Relaxed point defects in Mg2C3 (Pnnm)

Each is one defect in a periodic cell, named by the atoms that it adds and removes. Nearby atoms may have rearranged, and its site needn't be the most stable one. Unless it was free, the lattice is the bulk crystal's, which may come from another functional.

One interstitial H atom (C48HMg32, atomic moments summing to 0.4 μB), loosely relaxed in r2SCAN:
81
Lattice="-10.5282 0 0 -5.2641 -6.4013 7.435 -5.2641 6.4013 7.435" pbc="T T T"
Mg -12.592 -1.355 3.714
Mg -7.311 -1.348 3.742
C -9.431 -0.754 3.717
C -10.527 -0.011 3.714
C -5.265 -0.004 3.744
C -11.625 0.734 3.704
C -6.357 0.742 3.699
Mg -8.467 1.328 3.72
Mg -3.209 1.329 3.71
C -4.172 -0.755 3.79
C -12.041 -2.473 5.548
Mg -11.094 1.872 5.545
Mg -5.851 1.859 5.548
C -14.265 2.463 5.548
Mg -11.083 -4.546 5.552
Mg -5.826 -4.531 5.556
C -8.964 -3.951 5.562
C -14.244 -3.943 5.582
C -13.145 -3.208 5.566
C -7.87 -3.2 5.59
C -6.778 -2.45 5.609
Mg -9.938 -1.878 5.561
C -9.002 2.464 5.559
C -13.168 3.208 5.564
C -7.906 3.206 5.559
C -12.074 3.951 5.582
C -6.811 3.951 5.56
Mg -9.962 4.543 5.585
Mg -4.707 4.541 5.562
Mg -4.66 -1.833 5.696
C -11.623 -5.653 7.414
C -6.359 -5.665 7.411
Mg -13.731 -5.071 7.425
Mg -8.468 -5.073 7.418
Mg -12.502 -1.348 7.377
Mg -7.345 -1.335 7.432
C -9.454 -0.762 7.437
C -10.53 0.011 7.42
C -6.409 0.726 7.383
C -11.616 0.772 7.405
Mg -8.481 1.348 7.414
Mg -13.687 1.424 7.398
Mg -12.589 5.065 7.441
Mg -7.333 5.051 7.428
C -14.701 5.644 7.431
C -10.532 6.398 7.434
C -5.266 6.391 7.422
C -15.806 0.054 7.518
C -9.443 5.646 7.455
C -14.641 -0.687 7.595
H -14.065 -0.43 8.554
Mg -16.372 1.837 9.246
Mg -16.372 -4.579 9.276
Mg -11.109 -4.546 9.278
C -14.253 -3.97 9.291
C -9.001 -3.971 9.279
C -13.167 -3.208 9.271
C -7.911 -3.225 9.291
C -12.079 -2.454 9.258
C -6.821 -2.473 9.3
Mg -9.96 -1.874 9.293
Mg -11.1 1.87 9.281
C -14.257 2.455 9.271
C -9.005 2.466 9.286
C -13.164 3.205 9.29
C -7.91 3.209 9.285
C -12.072 3.955 9.304
C -6.812 3.95 9.283
Mg -15.23 4.527 9.295
Mg -9.96 4.542 9.332
Mg -15.269 -1.954 9.383
Mg -12.596 -1.34 11.128
C -9.44 -0.745 11.143
C -15.801 -0.005 11.138
C -10.533 0.003 11.137
C -16.894 0.745 11.129
C -11.625 0.751 11.133
Mg -13.735 1.338 11.129
Mg -8.468 1.353 11.133
Mg -17.867 -1.338 11.155
C -14.706 -0.755 11.157

One interstitial H atom (C108HMg72, charge +1), relaxed in r2SCAN:
181
Lattice="5.2641 6.4013 11.1525 -5.2641 -6.4013 11.1525 5.2641 -12.8026 3.7175" pbc="T T T"
C 1.536 -3.951 1.852
Mg 0.564 -1.863 1.859
Mg 1.984 -5.051 3.709
C 1.091 -0.755 3.716
C -0.004 -0.008 3.721
Mg 3.155 -7.799 3.761
Mg 4.673 -10.996 5.574
C 2.601 -9.633 5.598
C 3.695 -8.882 5.612
Mg -0.581 -4.536 5.591
C 1.541 -3.957 5.575
C 2.636 -3.211 5.568
C -1.541 -2.453 5.578
C 3.73 -2.46 5.567
Mg 0.567 -1.864 5.571
Mg 3.194 -14.149 7.443
C 4.165 -12.065 7.443
Mg 2.052 -11.479 7.448
C 1.082 -7.157 7.443
C -0.008 -6.403 7.443
C 5.259 -6.406 7.431
C 4.168 -5.654 7.427
C -1.097 -5.65 7.443
Mg 2.05 -5.07 7.438
Mg 3.21 -1.336 7.428
C 1.098 -0.752 7.422
C 0.005 -0.002 7.427
C 4.174 0.751 7.43
Mg 2.066 1.34 7.429
Mg 3.178 -7.745 7.46
C 2.629 -16.004 9.301
Mg -0.576 -10.94 9.293
Mg 4.693 -10.939 9.291
C 1.538 -10.354 9.293
C 6.802 -10.348 9.291
C 2.63 -9.603 9.3
C 7.895 -9.598 9.292
C -1.544 -8.856 9.299
C 3.722 -8.852 9.307
Mg 0.564 -8.268 9.304
Mg 5.833 -8.264 9.314
Mg -0.566 -4.547 9.3
Mg 4.692 -4.536 9.299
C 1.543 -3.957 9.292
C -2.627 -3.203 9.296
C 2.634 -3.204 9.29
C -1.531 -2.456 9.27
C 3.722 -2.449 9.288
Mg 0.591 -1.875 9.265
Mg 5.834 -1.862 9.299
Mg 4.69 1.861 9.29
C 2.636 3.203 9.29
C 3.727 3.953 9.293
Mg 3.207 -14.137 11.147
C 4.177 -12.054 11.149
Mg 2.07 -11.464 11.144
Mg -2.066 -7.739 11.149
Mg 3.201 -1.34 11.148
C 1.076 -0.757 11.142
Mg 2.062 1.345 11.147
C 1.089 -13.552 11.219
C -0.003 -12.8 11.189
C -1.096 -12.053 11.162
Mg 3.203 -7.728 11.153
Mg 8.471 -7.734 11.154
C -4.176 -7.155 11.154
C 1.093 -7.142 11.151
C 6.359 -7.145 11.158
C -0.002 -6.396 11.155
C 5.267 -6.394 11.158
C -1.096 -5.649 11.158
C 4.174 -5.643 11.156
Mg -3.205 -5.077 11.16
Mg 2.062 -5.056 11.157
Mg 7.329 -5.058 11.156
C 6.353 -0.752 11.162
C 5.26 -0.002 11.157
C 4.167 0.747 11.151
C 5.259 6.395 11.15
Mg -0.559 -10.878 12.945
C 1.544 -16.752 13.033
Mg 4.715 -10.93 12.985
C 6.809 -10.351 13.005
C 1.534 -10.321 12.979
C -2.638 -9.6 13.011
C 2.637 -9.58 12.996
C -1.547 -8.846 13.013
C 3.733 -8.843 13.017
Mg 5.846 -8.257 13.015
Mg 0.566 -8.231 13.01
Mg -0.58 -4.534 13.011
Mg 4.698 -4.53 13.012
C 1.528 -3.941 13.011
C 6.82 -3.933 13.018
C 2.625 -3.196 13.011
C 7.914 -3.186 13.039
C -1.569 -2.429 12.983
C 3.719 -2.449 13.011
Mg 0.568 -1.862 13.017
Mg 5.824 -1.859 13.013
Mg 4.681 1.867 13
C 3.72 3.952 13.013
Mg 0.597 -14.686 13.066
Mg 3.317 -14.146 14.812
C -1.119 -12.047 14.826
Mg 2.135 -11.328 14.823
C 5.268 -12.786 14.857
C 4.176 -12.031 14.856
Mg -2.062 -7.735 14.869
Mg 3.209 -7.718 14.873
Mg 8.462 -7.746 14.869
C 6.349 -7.155 14.879
C 1.094 -7.144 14.87
C 0 -6.395 14.87
C 5.261 -6.398 14.872
C 9.427 -5.661 14.865
C -1.093 -5.646 14.87
C 4.172 -5.642 14.867
Mg -3.205 -5.071 14.88
Mg 2.058 -5.053 14.868
Mg 7.316 -5.076 14.868
Mg 3.197 -1.342 14.874
C 1.089 -0.751 14.872
C 6.352 -0.758 14.883
C 5.259 -0.005 14.879
C 4.177 0.755 14.873
Mg 2.058 1.341 14.877
C 1.102 -13.485 15.026
C -0.04 -12.717 14.958
H 1.631 -13.239 15.977
C 1.535 -16.772 16.736
C 2.615 -16 16.714
Mg 4.701 -10.937 16.737
C 1.545 -10.355 16.726
C 6.802 -10.355 16.731
C 2.636 -9.597 16.734
C 7.893 -9.602 16.731
C 3.724 -8.846 16.735
Mg 5.838 -8.26 16.742
Mg 0.578 -8.245 16.725
Mg -0.572 -4.534 16.728
Mg 4.67 -4.547 16.734
C 1.537 -3.953 16.732
C 6.778 -3.976 16.733
C 2.626 -3.2 16.734
C -1.541 -2.447 16.728
C 3.717 -2.448 16.735
Mg 0.571 -1.863 16.735
Mg 5.816 -1.87 16.746
Mg -0.551 -10.894 16.788
Mg 0.499 -14.801 16.866
Mg 3.208 -14.14 18.593
C 1.087 -13.559 18.589
C 5.262 -12.801 18.589
C 4.17 -12.05 18.589
Mg 2.068 -11.461 18.602
Mg 3.202 -7.738 18.607
C 1.09 -7.158 18.591
C 6.347 -7.16 18.613
C 0 -6.404 18.587
C 5.256 -6.406 18.602
C 4.166 -5.655 18.594
Mg 2.054 -5.067 18.59
Mg 3.197 -1.34 18.596
C 1.089 -0.751 18.592
Mg 2.056 1.336 18.597
C 1.537 -10.352 20.448
C 1.536 -3.954 20.445
C 2.628 -3.204 20.449
Mg 0.57 -1.866 20.448
Mg 4.693 -10.938 20.452
C 6.802 -10.353 20.458
C 2.63 -9.602 20.458
C 3.722 -8.852 20.468
Mg 5.831 -8.263 20.48
C 5.264 -12.8 22.309
C 4.174 -12.046 22.308
Mg 3.203 -7.744 22.329
Mg 2.052 -5.068 22.298
Mg 4.692 -10.947 24.168
C 3.747 -8.838 24.207

One interstitial H atom (C108HMg72, charge -1), relaxed in r2SCAN:
181
Lattice="5.2641 6.4013 11.1525 -5.2641 -6.4013 11.1525 5.2641 -12.8026 3.7175" pbc="T T T"
C 1.542 -3.952 1.862
Mg 0.571 -1.847 1.855
Mg 3.206 -7.778 3.719
Mg 2.069 -5.082 3.718
C 1.085 -0.756 3.726
Mg 4.722 -10.873 5.43
C 2.597 -9.599 5.603
C 3.663 -8.824 5.645
Mg -0.571 -4.535 5.57
C 1.54 -3.955 5.575
C 2.632 -3.204 5.576
C 3.724 -2.454 5.578
C -1.547 -2.444 5.58
Mg 0.566 -1.863 5.579
Mg 3.214 -14.123 7.435
C 5.263 -12.792 7.415
C 4.187 -12.025 7.383
Mg 2.073 -11.446 7.404
C 1.092 -7.155 7.447
C 0.003 -6.403 7.432
C 5.269 -6.414 7.416
C -1.087 -5.651 7.419
C 4.184 -5.647 7.443
Mg 2.069 -5.071 7.431
Mg 3.205 -1.338 7.435
C 1.096 -0.75 7.435
C 0.001 -0.004 7.428
C 4.176 0.755 7.439
Mg 2.062 1.333 7.442
Mg 3.209 -7.726 7.464
Mg -0.565 -10.938 9.293
Mg 4.692 -10.94 9.272
C 1.548 -10.359 9.289
C 6.803 -10.354 9.32
C 2.637 -9.604 9.301
C 7.893 -9.601 9.305
C 3.728 -8.852 9.313
C -1.539 -8.846 9.296
Mg 0.573 -8.265 9.299
Mg 5.838 -8.265 9.274
Mg -0.58 -4.528 9.283
Mg 4.699 -4.54 9.298
C 1.549 -3.958 9.289
C -2.591 -3.204 9.256
C 2.637 -3.204 9.29
C -1.506 -2.433 9.31
C 3.727 -2.449 9.292
Mg 0.579 -1.865 9.3
Mg 5.837 -1.87 9.294
Mg 4.698 1.871 9.294
C 2.633 3.198 9.283
C 3.726 3.946 9.283
C 4.171 -12.059 11.138
C -1.083 -12.047 11.145
C 6.361 -7.146 11.139
C 5.266 -6.399 11.147
Mg 3.214 -1.329 11.149
C 6.347 -0.74 11.139
C 5.26 0.015 11.144
Mg 3.194 -14.16 11.182
C 1.08 -13.579 11.202
C 0.002 -12.813 11.173
Mg 2.052 -11.482 11.152
Mg -2.072 -7.711 11.152
Mg 3.198 -7.733 11.154
Mg 8.478 -7.72 11.153
C 1.086 -7.151 11.154
C -4.166 -7.13 11.154
C -0.003 -6.392 11.154
C 4.17 -5.653 11.155
C -1.088 -5.634 11.153
Mg 2.055 -5.067 11.152
Mg -3.214 -5.005 11.151
Mg 7.335 -5.044 11.185
C 1.107 -0.742 11.152
C 0.024 0.021 11.153
C 4.171 0.77 11.153
Mg 2.058 1.349 11.153
C 1.61 -16.783 12.922
Mg -0.572 -10.953 13.015
Mg 4.696 -10.936 12.995
C 6.804 -10.352 13.005
C 1.538 -10.349 13.002
C -2.632 -9.601 13.01
C 2.63 -9.6 13
C 3.723 -8.851 13.003
C -1.542 -8.848 13.006
Mg 0.567 -8.267 13.005
Mg 5.83 -8.269 12.992
Mg -0.579 -4.528 13.023
Mg 4.684 -4.533 13.016
C 1.547 -3.961 13.013
C 6.774 -3.963 13.029
C -2.59 -3.206 13.048
C 2.632 -3.2 13.012
C 7.86 -3.195 12.986
C -1.506 -2.435 12.994
C 3.717 -2.439 13.01
Mg 0.58 -1.866 13.007
Mg 5.841 -1.872 13.002
Mg 4.698 1.867 13.015
C 2.633 3.198 13.022
C 3.726 3.945 13.021
Mg 0.552 -14.738 13.145
H 0.028 -16.054 14.869
Mg 3.241 -14.115 14.87
C 1.154 -13.467 14.871
C 0.028 -12.776 14.869
C -1.097 -12.067 14.868
C 4.206 -12.018 14.871
Mg 2.092 -11.432 14.87
Mg 3.207 -7.751 14.87
Mg 8.43 -7.78 14.87
Mg -2.067 -7.746 14.868
C 1.095 -7.173 14.87
C 6.318 -7.19 14.869
C 0.007 -6.418 14.881
C 5.238 -6.423 14.87
C 10.494 -6.433 14.871
C 9.362 -5.753 14.87
C -1.08 -5.662 14.888
C 4.158 -5.657 14.871
Mg -3.201 -5.084 14.911
Mg 2.05 -5.073 14.873
Mg 7.286 -5.093 14.87
Mg 3.208 -1.333 14.87
C 6.35 -0.76 14.869
C 1.094 -0.747 14.868
C -0.001 -0.002 14.877
C 5.264 -0.004 14.868
C 4.175 0.754 14.866
Mg 2.064 1.334 14.865
Mg 0.553 -14.74 16.596
Mg -0.571 -10.958 16.724
Mg 4.696 -10.936 16.746
C 1.539 -10.351 16.739
C 6.803 -10.352 16.735
C 2.631 -9.601 16.741
C 3.723 -8.852 16.738
Mg 0.569 -8.273 16.729
Mg 5.83 -8.269 16.746
Mg -0.571 -4.53 16.731
Mg 4.687 -4.536 16.724
C 1.538 -3.952 16.731
C 6.774 -3.964 16.713
C 2.628 -3.197 16.732
C -1.547 -2.443 16.727
C 3.716 -2.443 16.733
Mg 0.566 -1.861 16.724
Mg 5.843 -1.873 16.736
C 1.612 -16.787 16.817
C 1.081 -13.582 18.538
Mg 2.059 1.321 18.547
Mg 3.196 -14.16 18.557
C 4.168 -12.057 18.603
Mg 2.052 -11.484 18.589
Mg 3.203 -7.733 18.585
C 1.089 -7.156 18.585
C 6.358 -7.144 18.601
C 0.001 -6.401 18.589
C 5.265 -6.396 18.595
C 4.17 -5.65 18.589
Mg 2.061 -5.063 18.588
Mg 3.197 -1.332 18.592
C 1.082 -0.756 18.579
C 1.548 -10.36 20.45
C 6.801 -10.351 20.421
C 2.636 -9.603 20.439
C 7.891 -9.6 20.436
C 3.725 -8.849 20.427
C 1.542 -3.947 20.446
C 2.634 -3.195 20.447
Mg 4.69 -10.939 20.468
Mg 5.836 -8.263 20.467
Mg 0.571 -1.843 20.452
C 5.261 -12.791 22.326
Mg 3.204 -7.722 22.276
Mg 2.069 -5.057 22.307
C 4.185 -12.024 22.358
C 3.661 -8.82 24.096
Mg 4.721 -10.871 24.31

One interstitial Zn atom (C48Mg32Zn), loosely relaxed in r2SCAN:
81
Lattice="-10.5282 0 0 -5.2641 -6.4013 7.435 -5.2641 6.4013 7.435" pbc="T T T"
Mg -5.775 1.775 2.086
Mg -12.589 -1.372 3.747
Mg -7.346 -1.378 3.736
C -9.44 -0.773 3.724
C -4.168 -0.753 3.736
C -10.534 -0.029 3.748
Mg -8.502 1.31 3.749
C -5.273 -0.031 3.781
C -11.626 0.716 3.763
C -6.391 0.687 3.823
Mg -3.17 1.31 3.784
C -8.97 -3.996 5.448
Mg -5.869 -4.566 5.545
C -14.307 -3.978 5.542
C -13.209 -3.244 5.543
C -7.881 -3.244 5.487
Mg -9.978 4.537 5.548
C -12.079 -2.518 5.596
C -6.8 -2.476 5.58
Mg -9.925 -1.884 5.585
Mg -4.728 -1.89 5.585
Mg -11.109 1.881 5.581
Mg -5.843 1.883 5.606
C -14.269 2.472 5.588
C -9.008 2.472 5.578
C -13.175 3.219 5.578
C -7.912 3.215 5.57
C -12.082 3.968 5.577
C -6.817 3.96 5.57
Mg -4.709 4.554 5.581
C -10.564 -6.362 7.429
C -6.401 -5.662 7.427
C -11.611 -5.525 7.429
Mg -13.785 -5.046 7.43
Mg -8.516 -4.98 7.431
Zn -11.027 -3.33 7.43
Mg -7.321 -1.344 7.434
Mg -12.637 -1.23 7.433
C -14.721 -0.734 7.43
C -9.417 -0.677 7.43
C -5.282 0.023 7.43
C -10.517 0.057 7.429
C -11.635 0.779 7.428
C -6.369 0.771 7.429
Mg -13.747 1.379 7.431
Mg -8.468 1.367 7.43
Mg -12.605 5.082 7.433
Mg -7.358 5.081 7.433
C -14.719 5.671 7.429
C -9.503 5.659 7.429
Mg -16.399 -4.57 9.315
C -14.307 -3.976 9.316
C -13.208 -3.243 9.318
C -12.077 -2.519 9.269
C -6.798 -2.477 9.286
Mg -15.254 -1.886 9.281
Mg -9.921 -1.879 9.282
Mg -16.371 1.879 9.257
Mg -11.111 1.878 9.281
C -14.271 2.473 9.272
C -9.009 2.471 9.281
C -13.176 3.219 9.283
C -7.912 3.213 9.292
C -12.082 3.967 9.286
C -6.815 3.957 9.295
Mg -9.976 4.539 9.315
Mg -15.236 4.558 9.284
C -8.97 -3.996 9.414
C -7.881 -3.244 9.377
C -16.918 0.688 11.043
Mg -17.875 -1.376 11.127
Mg -12.589 -1.371 11.116
C -14.696 -0.753 11.134
C -9.441 -0.773 11.147
C -15.801 -0.031 11.087
C -10.535 -0.029 11.121
C -11.627 0.716 11.103
Mg -13.699 1.311 11.074
Mg -8.502 1.309 11.109
Mg -16.303 1.779 12.775
C -10.563 0.002 14.863

One interstitial Zn atom (C48Mg32Zn, charge +1, atomic moments summing to 0.5 μB), loosely relaxed in r2SCAN:
81
Lattice="-10.5282 0 0 -5.2641 -6.4013 7.435 -5.2641 6.4013 7.435" pbc="T T T"
Mg -5.773 1.75 2.112
Mg -7.346 -1.378 3.722
C -9.441 -0.76 3.704
C -4.162 -0.765 3.742
C -10.536 -0.016 3.732
Mg -12.579 -1.368 3.75
C -5.268 -0.045 3.79
C -11.628 0.729 3.752
C -6.386 0.673 3.835
Mg -8.49 1.309 3.763
Mg -3.183 1.319 3.772
Mg -5.87 -4.569 5.549
C -14.287 -3.974 5.549
C -8.988 -3.985 5.502
C -7.896 -3.231 5.532
Mg -9.921 -1.861 5.536
Mg -9.971 4.532 5.547
C -13.193 -3.252 5.587
C -12.062 -2.521 5.649
C -6.811 -2.475 5.585
Mg -4.729 -1.873 5.59
Mg -11.111 1.885 5.579
Mg -5.847 1.881 5.607
C -14.267 2.473 5.586
C -9.009 2.466 5.581
C -13.173 3.22 5.584
C -7.914 3.21 5.572
C -12.079 3.969 5.583
C -6.82 3.958 5.563
Mg -4.708 4.548 5.581
C -10.536 -6.326 7.43
C -6.387 -5.668 7.429
C -11.574 -5.471 7.43
Mg -13.767 -5.074 7.431
Mg -8.484 -5.015 7.431
Zn -11.102 -3.328 7.432
Mg -7.342 -1.337 7.432
Mg -12.664 -1.191 7.433
C -14.734 -0.726 7.43
C -9.458 -0.743 7.43
C -10.54 0.023 7.429
C -5.301 0.023 7.429
C -11.63 0.78 7.429
C -6.392 0.762 7.429
Mg -8.493 1.35 7.432
Mg -13.752 1.39 7.431
Mg -12.585 5.084 7.433
Mg -7.352 5.062 7.432
C -14.701 5.673 7.43
C -9.505 5.666 7.43
C -12.061 -2.523 9.215
Mg -16.399 -4.572 9.313
C -14.287 -3.974 9.312
C -13.192 -3.252 9.276
C -7.896 -3.232 9.33
C -6.81 -2.476 9.279
Mg -15.256 -1.871 9.274
Mg -9.919 -1.857 9.327
Mg -16.376 1.878 9.255
Mg -11.112 1.881 9.282
C -14.267 2.474 9.276
C -9.009 2.467 9.281
C -13.173 3.22 9.278
C -7.914 3.21 9.29
C -12.078 3.968 9.281
C -6.819 3.958 9.3
Mg -9.97 4.535 9.316
Mg -15.235 4.551 9.283
C -8.988 -3.985 9.359
C -16.914 0.674 11.031
Mg -17.875 -1.378 11.14
Mg -12.578 -1.368 11.111
C -14.69 -0.764 11.126
C -15.796 -0.043 11.077
C -10.536 -0.016 11.134
C -11.628 0.729 11.113
Mg -13.711 1.319 11.089
Mg -8.49 1.309 11.097
C -9.441 -0.76 11.163
Mg -16.302 1.754 12.751
C -10.546 0.001 14.865

One interstitial Zn atom (C108Mg72Zn, charge +2), relaxed in r2SCAN:
181
Lattice="5.2641 6.4013 11.1525 -5.2641 -6.4013 11.1525 5.2641 -12.8026 3.7175" pbc="T T T"
C 1.543 -3.95 1.845
Mg 0.573 -1.863 1.845
Mg 3.194 -7.747 3.717
Mg 2.046 -5.061 3.71
C 1.077 -0.776 3.706
C -0.008 -0.015 3.719
Mg -0.568 -4.542 5.525
Mg 4.674 -10.954 5.597
C 2.643 -9.612 5.576
C 3.738 -8.864 5.569
C 1.537 -3.958 5.576
C 2.635 -3.214 5.582
C -1.545 -2.465 5.613
C 3.733 -2.473 5.585
Mg 0.562 -1.878 5.562
C -1.12 -5.735 7.309
Mg 2.058 -11.476 7.449
Mg 3.219 -7.761 7.432
C 1.109 -7.162 7.433
C 0.001 -6.448 7.372
C 5.282 -6.419 7.422
C 4.19 -5.669 7.432
Mg 2.098 -5.083 7.405
Mg 3.219 -1.314 7.398
C 1.107 -0.721 7.372
Mg 2.073 1.355 7.445
Mg 3.203 -14.154 7.45
C 4.172 -12.056 7.45
C 4.175 0.755 7.473
Mg -0.522 -4.658 9.032
Mg 0.633 -1.812 9.166
Mg -0.575 -10.952 9.298
Mg 4.681 -10.941 9.307
C 1.536 -10.357 9.302
C 6.789 -10.35 9.308
C 2.627 -9.605 9.301
C 7.887 -9.61 9.284
C 3.718 -8.853 9.299
C -1.538 -8.847 9.298
Mg 0.568 -8.294 9.268
Mg 5.833 -8.268 9.285
Mg 4.704 -4.558 9.29
C 1.513 -3.955 9.29
C -2.613 -3.243 9.325
C 2.617 -3.205 9.281
C 3.698 -2.454 9.28
Mg 5.837 -1.866 9.289
Mg 4.693 1.861 9.316
C 2.634 3.201 9.3
C 3.727 3.951 9.296
C -1.481 -2.512 9.406
C 5.263 -12.793 11.134
Mg 8.466 -7.751 11.141
C 6.349 -7.153 11.146
C 5.257 -6.407 11.149
Mg 7.324 -5.065 11.144
Mg 3.206 -14.149 11.179
C 1.102 -13.57 11.168
C 0.007 -12.822 11.164
C -1.087 -12.073 11.154
C 4.163 -12.061 11.172
Mg 2.05 -11.473 11.155
Mg 3.211 -7.753 11.151
Mg -2.028 -7.747 11.15
C -4.122 -7.121 11.152
C 1.036 -7.144 11.15
C -5.229 -6.385 11.153
C 0.031 -6.306 11.152
C 4.158 -5.661 11.152
C -0.981 -5.417 11.153
Mg -3.188 -5.072 11.152
Mg 2.089 -5.056 11.153
Zn -0.45 -3.281 11.154
Mg 3.182 -1.344 11.151
C 1.018 -0.855 11.152
C 6.341 -0.758 11.152
C 5.242 -0.018 11.152
C 4.14 0.722 11.151
Mg 2.04 1.335 11.152
C -1.48 -2.51 12.899
C 1.563 -16.762 12.974
Mg 0.543 -14.646 13.017
Mg -0.581 -10.936 12.995
Mg 4.698 -10.917 12.999
C 6.804 -10.351 13.018
C 1.532 -10.339 12.998
C -2.634 -9.597 13
C 2.628 -9.593 13.004
C -1.542 -8.841 13.007
C 3.723 -8.847 13.011
Mg 0.564 -8.28 13.036
Mg 5.843 -8.259 13.017
Mg 4.703 -4.558 13.014
C 1.512 -3.952 13.014
C 6.801 -3.954 13.01
C -2.611 -3.243 12.981
C 2.616 -3.203 13.022
C 7.895 -3.207 13.011
C 3.699 -2.454 13.024
Mg 5.834 -1.865 13.011
Mg 4.69 1.862 12.986
C 2.637 3.2 13.005
C 3.728 3.952 13.01
Mg 0.634 -1.81 13.137
Mg -0.524 -4.656 13.276
C 4.181 0.755 14.835
Mg 3.133 -13.997 14.868
C 1.074 -13.528 14.868
C -0.023 -12.778 14.866
C 5.239 -12.828 14.869
C -1.11 -12.036 14.865
C 4.19 -12.025 14.869
Mg 2.039 -11.4 14.866
Mg -2.088 -7.789 14.886
Mg 3.224 -7.743 14.876
Mg 8.47 -7.741 14.871
C 1.109 -7.157 14.872
C 6.37 -7.148 14.872
C 0.001 -6.443 14.936
C 5.277 -6.402 14.873
C 4.184 -5.653 14.875
C 9.464 -5.647 14.871
Mg -3.221 -5.119 14.945
Mg 2.097 -5.074 14.903
Mg 7.336 -5.064 14.87
Mg 3.222 -1.317 14.91
C 6.354 -0.761 14.869
C 1.111 -0.725 14.933
C 5.267 -0.002 14.853
Mg 2.074 1.353 14.863
C -1.121 -5.731 15.002
Mg 0.55 -14.649 16.717
Mg -0.561 -10.942 16.733
Mg 4.701 -10.918 16.741
C 6.809 -10.355 16.723
C 1.544 -10.345 16.734
C 2.64 -9.598 16.732
C 3.734 -8.851 16.731
Mg 0.576 -8.272 16.743
Mg 5.847 -8.26 16.735
Mg 4.708 -4.556 16.742
C 1.539 -3.957 16.736
C 6.818 -3.962 16.735
C 2.638 -3.216 16.727
C -1.545 -2.463 16.696
C 3.738 -2.478 16.722
Mg 0.564 -1.878 16.745
Mg 5.841 -1.882 16.721
C 2.623 3.19 16.744
C 1.566 -16.763 16.767
Mg -0.566 -4.542 16.788
Mg 2.044 1.28 18.517
Mg 3.212 -14.15 18.561
C 1.11 -13.571 18.569
C 5.268 -12.796 18.607
C 4.168 -12.063 18.57
Mg 2.058 -11.464 18.587
Mg 3.205 -7.741 18.59
C 1.09 -7.155 18.59
C 6.36 -7.158 18.597
C 0.002 -6.399 18.608
C 5.267 -6.409 18.597
C 4.174 -5.658 18.595
Mg 2.067 -5.07 18.598
Mg 3.177 -1.392 18.574
C 1.076 -0.775 18.6
C -0.01 -0.015 18.589
Mg 4.682 -10.941 20.436
C 1.53 -10.355 20.444
C 6.791 -10.354 20.437
C 2.625 -9.607 20.446
C 3.718 -8.859 20.447
Mg 5.83 -8.267 20.451
C 1.545 -3.953 20.459
C 2.634 -3.201 20.458
Mg 0.574 -1.866 20.462
C 4.169 -12.058 22.294
Mg 3.193 -7.753 22.302
Mg 2.067 -5.08 22.305
Mg 4.674 -10.952 24.146
C 3.727 -8.864 24.164

One interstitial S atom (C48Mg32S, charge -2), relaxed in r2SCAN:
81
Lattice="-10.5282 0 0 -5.2641 -6.4013 7.435 -5.2641 6.4013 7.435" pbc="T T T"
Mg -7.357 -1.309 3.602
Mg -12.57 -1.359 3.735
C -9.468 -0.75 3.707
C -4.138 -0.763 3.689
C -10.552 0.008 3.713
C -5.23 -0.023 3.732
C -11.637 0.76 3.725
Mg -3.211 1.345 3.688
C -6.32 0.722 3.762
Mg -8.423 1.257 3.917
C -14.117 -4.035 5.204
C -13.104 -3.234 5.363
C -6.92 -2.384 5.365
Mg -11.136 -4.511 5.539
C -7.949 -3.19 5.463
Mg -4.676 -1.848 5.545
Mg -5.806 -4.538 5.563
C -9.014 -3.994 5.587
C -12.06 -2.414 5.585
Mg -9.95 -1.903 5.567
Mg -5.808 1.846 5.611
Mg -11.099 1.875 5.575
C -14.25 2.49 5.556
C -13.157 3.231 5.586
C -7.906 3.178 5.606
C -6.811 3.917 5.563
C -12.059 3.969 5.627
Mg -9.961 4.525 5.578
Mg -4.721 4.57 5.597
C -9.006 2.447 5.659
C -10.578 -6.388 7.43
C -6.503 -5.87 7.431
C -11.641 -5.601 7.429
Mg -8.519 -5.104 7.431
Mg -13.753 -4.915 7.431
S -15.564 -3.24 7.429
Mg -7.262 -1.438 7.431
Mg -12.579 -1.317 7.432
C -9.426 -0.795 7.43
C -14.575 -0.479 7.432
C -10.493 -0.013 7.43
C -15.737 0.112 7.431
C -6.399 0.725 7.429
C -11.555 0.782 7.43
Mg -8.463 1.263 7.43
Mg -13.63 1.444 7.431
Mg -7.423 4.972 7.431
Mg -12.613 5.146 7.431
C -9.517 5.62 7.43
C -14.689 5.704 7.43
C -5.347 6.322 7.43
Mg -16.336 1.846 9.249
C -9.006 2.447 9.202
C -12.059 3.968 9.235
Mg -16.333 -4.539 9.299
Mg -11.136 -4.512 9.321
C -9.014 -3.994 9.275
C -12.06 -2.414 9.278
Mg -9.949 -1.903 9.296
Mg -15.205 -1.846 9.317
Mg -11.099 1.874 9.285
C -14.25 2.49 9.306
C -13.156 3.232 9.275
C -7.906 3.178 9.256
C -6.81 3.917 9.299
Mg -9.961 4.526 9.284
Mg -15.249 4.571 9.264
C -7.949 -3.19 9.399
C -13.104 -3.234 9.499
C -6.919 -2.384 9.496
C -14.117 -4.037 9.657
Mg -8.423 1.258 10.944
Mg -12.57 -1.358 11.127
C -15.758 -0.023 11.131
C -16.848 0.722 11.1
C -11.637 0.761 11.138
C -14.666 -0.763 11.175
C -9.468 -0.75 11.156
C -10.552 0.008 11.151
Mg -13.739 1.345 11.174
Mg -17.885 -1.309 11.259
